Relaxed point defects in La12Ni6Zn (Im-3)

Each is one defect in a periodic cell, named by the atoms that it adds and removes. Nearby atoms may have rearranged, and its site needn't be the most stable one. Unless it was free, the lattice is the bulk crystal's, which may come from another functional.

One interstitial H atom (HLa24Ni12Zn2), relaxed in r2SCAN with the lattice free:
39
Lattice="-10.1605 -0.0183 -0.0183 -0.0183 -10.1605 0.0183 0.0183 -0.0183 10.1605" pbc="T T T"
Zn -0.026 -10.151 0.021
Ni -5.114 -8.847 0.015
La -8.353 -6.966 0.038
La -1.901 -7.004 0.009
Ni -3.797 -5.07 0.008
La -8.302 -3.129 0.036
La -1.808 -3.11 0.01
Ni -0.02 -5.063 1.325
La -7.067 -10.162 1.803
La -3.172 -10.162 1.896
La -5.112 -6.95 1.95
La -5.066 -3.242 1.893
La -0.014 -8.276 3.167
La -1.955 -5.064 3.221
La -0.043 -1.823 3.206
La -8.22 -5.083 3.295
Ni -5.106 -10.163 3.792
La -6.967 -1.955 5.044
Ni -1.33 -10.156 5.109
La -6.934 -8.279 5.061
La -3.226 -8.222 5.107
Ni -0.013 -6.379 5.101
Zn -5.101 -5.075 5.096
Ni -10.117 -3.813 5.094
La -3.3 -1.956 5.089
Ni -8.887 -0.024 5.128
Ni -5.099 -0.059 6.359
La -1.898 -5.111 6.929
La -8.221 -5.128 6.962
La -0.041 -1.874 7.043
La -0.014 -8.368 7.062
H -7.625 -2.551 7.62
La -5.094 -6.876 8.215
La -5.049 -3.209 8.216
La -7.048 -10.135 8.297
La -3.211 -10.134 8.348
Ni -10.152 -5.043 8.882
Ni -6.364 -5.077 10.113
Ni -5.133 -1.289 10.147
